Relaxed point defects in SiGaNaO4 (R3)

Each is one defect in a periodic cell, named by the atoms that it adds and removes. Nearby atoms may have rearranged, and its site needn't be the most stable one. Unless it was free, the lattice is the bulk crystal's, which may come from another functional.

One interstitial H atom (Ga12HNa12O48Si12, charge +1), loosely relaxed in r2SCAN:
85
Lattice="7.0707 4.0823 -6.3716 -7.0707 4.0823 -6.3716 0 8.1645 6.3716" pbc="T T T"
O 0.789 5.972 -8.854
O -2.279 8.509 -8.883
O 1.486 9.965 -8.905
Na -1.51 6.049 -8.747
Na 2.541 7.935 -8.671
Na -1.088 10.5 -8.73
Ga 1.34 5.48 -7.163
Ga -2.975 8.309 -7.186
Ga 1.617 10.67 -7.194
O -0.115 10.967 -6.657
O -2.383 6.618 -6.639
O 2.429 6.861 -6.631
O -0.069 5.419 -5.979
O -2.262 9.505 -6.022
O 2.292 9.458 -6.021
Ga -4.274 4.02 -5.567
Ga 5.625 6.686 -5.573
Si 2.894 8.018 -5.586
O 4.518 8.129 -5.595
Si -1.322 10.76 -5.592
Ga -1.527 13.795 -5.581
Si -1.564 5.798 -5.534
O -2.226 12.114 -5.534
O -2.385 4.308 -5.225
O 4.729 5.167 -5.085
O -4.983 5.622 -5.128
O 0.234 13.776 -5.072
H -2.311 4.124 -4.173
O -1.507 6.481 -4.06
O 2.323 7.716 -4.083
O -0.774 10.386 -4.089
Si 4.18 4.1 -4.004
Na 1.136 5.812 -4.008
Si -5.617 6.604 -4.009
O -4.805 8.014 -3.964
Na -2.609 8.475 -4
Na 1.483 10.274 -4.024
Si 1.402 13.804 -3.968
O 2.547 4.08 -3.947
O 2.24 12.408 -3.94
O -0.085 2.672 -3.512
O -4.553 10.936 -3.458
O 4.705 10.761 -3.44
O -2.179 4.011 -2.71
Si -1.313 2.597 -2.462
Ga -1.478 5.72 -2.368
Ga 2.956 8.104 -2.398
O 4.763 8.327 -2.373
Si 5.481 9.788 -2.396
Ga -1.384 10.72 -2.389
Si -4.115 12.073 -2.387
O -2.493 12.167 -2.279
O 0.255 5.514 -1.898
O -2.306 9.22 -1.865
O 2.149 9.672 -1.916
O -2.419 6.66 -1.163
O 2.484 6.799 -1.225
O -0.04 10.981 -1.195
Na 1.441 2.155 -0.872
O -0.815 2.395 -0.93
O 5.531 10.447 -0.896
O -4.73 11.749 -0.89
Si 1.442 5.627 -0.804
O -4.531 8.169 -0.785
Si -2.904 8.179 -0.792
Na -6.016 9.863 -0.837
Si 1.511 10.653 -0.817
O 2.289 12.084 -0.75
Na 4.5 12.459 -0.826
O 2.273 4.226 -0.747
O 0.825 6 0.67
O -2.318 8.527 0.701
O 1.52 9.933 0.662
Na 2.593 7.896 0.813
Na -0.967 10.342 0.779
Na -1.489 6.053 0.878
O -0.09 2.842 1.978
O 4.638 10.758 1.966
O -4.608 10.918 2.042
Ga 1.357 5.521 2.377
Ga -3.005 8.312 2.404
Ga 1.689 10.629 2.365
O -0.039 5.518 3.535
O 2.367 9.447 3.578
O -2.328 9.553 3.565

One interstitial H atom (Ga12HNa12O48Si12, charge -1), loosely relaxed in r2SCAN:
85
Lattice="7.0707 4.0823 -6.3716 -7.0707 4.0823 -6.3716 0 8.1645 6.3716" pbc="T T T"
O -0.114 10.54 -10.463
O 0.686 5.893 -8.91
O -2.305 8.485 -8.876
O 1.833 9.895 -8.86
Na -1.612 6.08 -8.775
Na 2.762 7.848 -8.695
Na -1.323 10.532 -8.661
Ga 1.266 5.493 -7.199
Ga -2.973 8.325 -7.171
Ga 1.663 10.633 -7.19
O 2.307 6.902 -6.653
O -0.103 10.946 -6.715
O -2.332 6.685 -6.617
O -0.089 5.385 -5.986
O -2.252 9.539 -6
O 2.293 9.478 -5.949
Ga -1.558 13.871 -5.653
Ga -4.202 4.036 -5.572
Si -1.629 5.676 -5.558
Ga 5.851 6.839 -5.581
Si 2.831 7.991 -5.557
Si -1.297 10.8 -5.613
O -2.203 12.158 -5.612
O -2.387 4.237 -5.514
O 4.425 8.051 -5.467
O 0.201 13.761 -5.16
O -4.893 5.664 -5.145
O 4.669 5.328 -5.042
O -4.724 2.805 -4.344
Na 1.065 5.796 -4.058
O -1.569 6.343 -4.059
O 2.174 7.726 -4.07
Na -2.69 8.323 -4.073
O -0.729 10.49 -4.108
Si 4.173 4.196 -4.034
O -4.947 8.011 -3.974
Na 1.5 10.304 -4.003
O 2.212 12.436 -4.025
Si 1.342 13.817 -4.024
O 2.532 4.115 -3.946
Si -5.587 6.497 -3.938
O 4.683 10.814 -3.553
O -4.608 10.968 -3.458
O -0.075 2.712 -3.419
Si 5.425 9.866 -2.465
Si -1.312 2.533 -2.372
Ga 2.909 8.115 -2.436
O 4.704 8.414 -2.416
Ga -1.406 10.717 -2.406
Si -4.144 12.085 -2.377
Ga -1.462 5.659 -2.344
O -2.516 12.162 -2.337
O -2.086 3.96 -2.23
O -2.356 9.204 -2
O 0.318 5.697 -1.93
O 2.114 9.672 -1.893
O 2.62 6.782 -1.249
O -0.091 10.917 -1.164
O -2.342 6.704 -1.146
O 5.458 10.531 -0.967
O -0.871 1.919 -0.933
Na -5.997 9.855 -0.904
O -4.755 11.744 -0.896
Na 1.387 2.203 -0.825
Si 1.478 5.695 -0.815
O -4.516 8.161 -0.806
Si -2.885 8.205 -0.844
Si 1.474 10.66 -0.797
O 2.238 12.101 -0.797
Na 4.485 12.612 -0.788
O 2.274 4.273 -0.724
H -0.204 3.977 0.334
O 0.933 6.217 0.646
O -2.327 8.673 0.622
O 1.538 9.977 0.695
Na -1.46 5.886 0.809
Na 2.608 7.929 0.803
Na -1.083 10.567 0.879
O 4.638 10.849 1.897
Ga 1.315 5.554 2.325
Ga -3.027 8.374 2.304
Ga 1.678 10.665 2.407
O -2.422 9.649 3.438
O -0.096 5.561 3.477
O 2.391 9.488 3.608

One interstitial H atom (Ga12HNa12O48Si12, atomic moments summing to 0.6 μB), relaxed in r2SCAN:
85
Lattice="7.0707 4.0823 -6.3716 -7.0707 4.0823 -6.3716 0 8.1645 6.3716" pbc="T T T"
O 0.778 5.965 -8.885
O -2.322 8.535 -8.884
O 1.569 9.939 -8.881
Na -1.527 6.062 -8.75
Na 2.62 7.9 -8.723
Na -1.153 10.509 -8.695
Ga 1.323 5.506 -7.18
Ga -2.986 8.323 -7.175
Ga 1.637 10.658 -7.181
O -2.359 6.675 -6.652
O -0.111 10.938 -6.665
O 2.415 6.891 -6.644
O -0.063 5.467 -5.998
O -2.288 9.537 -6.009
O 2.349 9.485 -5.988
Ga -4.162 4.023 -5.583
Si -1.615 5.703 -5.583
Ga 5.65 6.65 -5.568
Si 2.904 8.016 -5.579
Si -1.325 10.777 -5.593
O -2.223 12.136 -5.569
Ga -1.545 13.828 -5.596
O -2.354 4.254 -5.537
O 4.529 8.089 -5.535
O 4.648 5.188 -5.077
O -4.973 5.598 -5.122
O 0.214 13.762 -5.099
O 6.954 6.786 -4.297
O -1.579 6.379 -4.087
O 2.298 7.728 -4.082
O -0.765 10.421 -4.093
Si 4.132 4.115 -3.999
Na 1.082 5.839 -4.047
Si -5.606 6.555 -3.989
O -4.85 8.003 -3.988
Na -2.611 8.393 -4.033
Na 1.483 10.279 -4.016
O 2.226 12.406 -3.977
Si 1.392 13.809 -4.003
O 2.5 4.09 -3.939
O 4.708 10.783 -3.482
O -4.598 10.958 -3.473
O -0.13 2.733 -3.447
Si -1.352 2.584 -2.391
Ga -1.511 5.668 -2.389
Ga 2.936 8.124 -2.401
O 4.741 8.358 -2.381
Si 5.463 9.815 -2.417
Ga -1.416 10.743 -2.399
Si -4.146 12.092 -2.398
O -2.522 12.192 -2.365
O -2.188 3.978 -2.313
O 0.263 5.637 -1.927
O -2.371 9.256 -1.922
O 2.126 9.685 -1.901
O -2.391 6.71 -1.191
O 2.513 6.831 -1.202
O -0.079 10.976 -1.192
O -0.824 2.125 -0.9
Na 1.454 2.133 -0.855
O 5.502 10.477 -0.917
O -4.749 11.772 -0.907
O 2.251 4.259 -0.768
Si 1.437 5.674 -0.825
O -4.538 8.175 -0.794
Si -2.907 8.208 -0.822
Na -5.999 9.893 -0.845
Si 1.472 10.67 -0.808
O 2.26 12.098 -0.766
Na 4.487 12.496 -0.829
H -0.02 4.106 0.171
O 0.829 6.051 0.664
O -2.324 8.586 0.666
O 1.49 9.964 0.675
Na -1.52 6.041 0.83
Na 2.586 7.941 0.828
Na -1.095 10.532 0.834
O 4.624 10.783 1.962
O -4.633 10.914 1.993
Ga 1.345 5.526 2.373
Ga -3.014 8.342 2.364
Ga 1.618 10.653 2.385
O -0.055 5.515 3.53
O -2.38 9.574 3.541
O 2.333 9.464 3.563
